Relaxed structures: P63/mcm Hf5Si3(10-10) on R-3 ZnSnF6(01-12)

2 cells of Hf5Si3(10-10) on 3 of ZnSnF6(01-12), with [0001] along [01-1-1]; the film is strained by +0.5% and −4.4% in the plane and +1.6% along its normal. The learned potential PET-MAD placed the film on the substrate, for up to three pairs of terminations. DFT then relaxed up to 6 Å on each side of the interface, with the rest of the substrate held and the rest of the film rigid, and the same atoms of each slab alone.

The interface (90 F, 40 Hf, 24 Si, 15 Sn and 15 Zn atoms), relaxed in r2SCAN+rVV10:
184
Lattice="0 5.4848 0 -15.0001 0 0 0 0 44.8" pbc="T T F"
F -11.791 4.758 6.61
F -6.791 4.758 6.61
F -1.791 4.758 6.61
F -14.153 0.159 7.919
F -9.153 0.159 7.919
F -4.153 0.159 7.919
F -13.511 2.898 7.862
F -8.511 2.898 7.862
F -3.511 2.898 7.862
Sn -12.523 4.571 8.354
Sn -7.523 4.571 8.354
Sn -2.523 4.571 8.354
Zn -14.989 1.805 8.555
Zn -9.989 1.805 8.555
Zn -4.989 1.805 8.555
F -11.631 0.788 8.948
F -6.631 0.788 8.948
F -1.631 0.788 8.948
F -10.963 3.456 8.936
F -5.963 3.456 8.936
F -0.963 3.456 8.936
F -13.174 4.374 10.227
F -8.174 4.374 10.227
F -3.174 4.374 10.227
F -14.212 1.616 10.37
F -9.212 1.616 10.37
F -4.212 1.616 10.37
F -11.593 2.421 11.608
F -6.593 2.421 11.608
F -1.593 2.421 11.608
F -10.874 5.192 11.603
F -5.874 5.192 11.603
F -0.874 5.192 11.603
Sn -10 1.39 12.159
Sn -5 1.39 12.159
Sn 0 1.39 12.159
Zn -12.5 4.132 12.159
Zn -7.5 4.132 12.159
Zn -2.5 4.132 12.159
F -13.391 0.372 12.701
F -8.391 0.372 12.701
F -3.391 0.372 12.701
F -14.13 3.082 12.706
F -9.13 3.082 12.706
F -4.13 3.082 12.706
F -10.739 1.165 13.982
F -5.739 1.165 13.982
F -0.739 1.165 13.982
F -11.761 3.894 14.018
F -6.761 3.894 14.018
F -1.761 3.894 14.018
F -13.37 1.977 15.294
F -8.37 1.977 15.294
F -3.37 1.977 15.294
F -14.109 4.687 15.299
F -9.109 4.687 15.299
F -4.109 4.687 15.299
Zn -10 0.927 15.841
Zn -5 0.927 15.841
Zn 0 0.927 15.841
Sn -12.5 3.669 15.841
Sn -7.5 3.669 15.841
Sn -2.5 3.669 15.841
F -10.891 2.651 16.383
F -5.891 2.651 16.383
F -0.891 2.651 16.383
F -11.63 5.361 16.388
F -6.63 5.361 16.388
F -1.63 5.361 16.388
F -14.261 0.689 17.7
F -9.261 0.689 17.7
F -4.261 0.689 17.7
F -13.239 3.444 17.664
F -8.239 3.444 17.664
F -3.239 3.444 17.664
F -11.609 1.481 18.981
F -6.609 1.481 18.981
F -1.609 1.481 18.981
F -10.87 4.256 18.976
F -5.87 4.256 18.976
F -0.87 4.256 18.976
Sn -9.973 0.448 19.474
Sn -0.039 0.462 19.501
Zn -7.399 3.188 19.483
Zn -2.511 3.391 19.533
Zn -12.462 3.22 19.576
Sn -4.956 0.454 19.661
F -13.411 4.943 20.009
F -14.11 2.12 20.137
F -9.112 2.123 20.074
F -8.414 4.89 20.084
F -2.716 5.106 20.404
F -3.841 2.521 20.58
F -10.727 0.243 21.27
F -0.366 0.163 21.479
F -6.829 2.966 21.451
F -12.079 3.36 21.627
F -1.62 2.942 21.761
Sn -3.208 1.501 22.377
F -9.426 3.255 22.525
Sn -13.01 1.28 22.663
Sn -8.206 1.52 22.651
F -5.945 0.327 22.75
Zn -0.537 4.126 22.888
Zn -10.868 4.42 22.888
Zn -5.986 3.955 22.979
F -4.192 3.213 23.059
F -14.527 2.488 23.294
F -14.054 5.128 23.712
F -10.278 0.496 23.834
F -7.273 2.877 24.003
F -11.953 3.935 24.52
F -1.64 4.239 24.52
F -12.611 1.517 24.903
F -5.264 4.395 25.019
F -5.2 1.609 25.051
F -2.704 2.091 25.235
F -7.937 0.271 25.27
F -0.438 0.767 25.317
F -9.659 2.943 25.27
Hf -11.665 2.969 26.334
Hf -4.278 3.016 26.338
Hf -13.597 0.289 26.368
Hf -6.048 0.309 26.451
Hf -1.375 4.455 26.566
Hf -8.874 4.373 26.798
Hf -8.887 1.631 26.866
Hf -1.456 1.69 26.909
Si -14.158 3.128 27.295
Si -11.117 0.223 27.354
Si -3.602 0.089 27.47
Si -6.69 3.02 27.461
Si -14.959 0.228 28.731
Si -10.355 3.038 28.747
Si -2.853 3.199 28.717
Si -7.446 0.283 28.779
Hf -12.674 1.651 29.149
Hf -5.086 1.649 29.173
Hf -12.646 4.393 29.21
Hf -5.183 4.39 29.252
Hf -9.846 0.293 29.782
Hf -2.317 0.326 29.826
Hf -7.98 2.999 29.82
Hf -0.457 3.024 29.764
Hf -14.575 0.279 31.483
Si -11.859 0.288 31.485
Hf -7.075 0.279 31.483
Si -4.359 0.288 31.485
Si -13.445 3.019 31.485
Hf -10.725 3.022 31.485
Si -5.945 3.019 31.485
Hf -3.225 3.022 31.485
Hf -9.866 0.279 33.237
Hf -2.366 0.279 33.237
Hf -7.936 3.022 33.237
Hf -0.436 3.022 33.237
Hf -12.65 1.652 33.755
Hf -5.15 1.652 33.755
Hf -12.652 4.394 33.754
Hf -5.152 4.394 33.754
Si -14.938 0.282 34.179
Si -7.438 0.282 34.179
Si -10.365 3.025 34.181
Si -2.865 3.025 34.181
Si -11.199 0.28 35.658
Si -3.699 0.28 35.658
Si -14.104 3.022 35.658
Si -6.604 3.022 35.658
Hf -8.902 1.65 36.08
Hf -1.402 1.65 36.08
Hf -8.902 4.393 36.082
Hf -1.401 4.393 36.082
Hf -13.618 0.28 36.665
Hf -6.118 0.28 36.665
Hf -11.686 3.023 36.666
Hf -4.185 3.023 36.666
Hf -10.807 0.281 38.257
Hf -3.307 0.281 38.257
Hf -14.497 3.026 38.254
Hf -6.997 3.026 38.254
Si -8.114 0.282 38.375
Si -0.614 0.282 38.375
Si -9.689 3.019 38.374
Si -2.189 3.019 38.374

The strained slab of P63/mcm Hf5Si3(10-10) alone (40 Hf and 24 Si atoms), relaxed in r2SCAN+rVV10:
64
Lattice="0 5.4848 0 -15.0001 0 0 0 0 25.6" pbc="T T F"
Hf -5.966 0.341 6.836
Hf -13.465 0.369 6.839
Hf -11.348 3.124 6.838
Hf -3.847 3.103 6.838
Hf -8.657 1.735 7.298
Hf -1.157 1.735 7.331
Hf -8.658 4.477 7.333
Hf -1.156 4.478 7.313
Si -10.975 0.378 7.56
Si -3.474 0.356 7.555
Si -13.84 3.113 7.554
Si -6.339 3.093 7.558
Si -14.71 0.352 9.216
Si -7.211 0.379 9.213
Si -10.104 3.091 9.215
Si -2.604 3.117 9.217
Hf -12.416 1.735 9.571
Hf -4.899 1.735 9.57
Hf -12.4 4.478 9.571
Hf -4.915 4.477 9.572
Hf -9.646 0.356 10.108
Hf -2.143 0.369 10.115
Hf -7.67 3.117 10.109
Hf -0.171 3.1 10.113
Hf -14.332 0.362 11.874
Si -11.616 0.371 11.876
Hf -6.832 0.362 11.874
Si -4.115 0.371 11.876
Si -13.202 3.102 11.876
Hf -10.482 3.105 11.876
Si -5.702 3.102 11.876
Hf -2.982 3.105 11.876
Hf -9.623 0.362 13.628
Hf -2.123 0.362 13.628
Hf -7.693 3.105 13.628
Hf -0.193 3.105 13.628
Hf -12.407 1.735 14.146
Hf -4.907 1.735 14.146
Hf -12.409 4.477 14.145
Hf -4.909 4.477 14.145
Si -14.695 0.365 14.571
Si -7.195 0.365 14.571
Si -10.122 3.108 14.573
Si -2.622 3.108 14.573
Si -10.956 0.363 16.049
Si -3.456 0.363 16.049
Si -13.861 3.105 16.049
Si -6.361 3.105 16.049
Hf -8.659 1.733 16.471
Hf -1.159 1.733 16.471
Hf -8.658 4.476 16.473
Hf -1.158 4.476 16.473
Hf -13.375 0.363 17.056
Hf -5.874 0.363 17.056
Hf -11.442 3.106 17.058
Hf -3.942 3.106 17.058
Hf -10.564 0.364 18.648
Hf -3.064 0.364 18.648
Hf -14.253 3.108 18.645
Hf -6.753 3.108 18.645
Si -7.871 0.365 18.766
Si -0.371 0.365 18.766
Si -9.446 3.102 18.765
Si -1.946 3.102 18.765
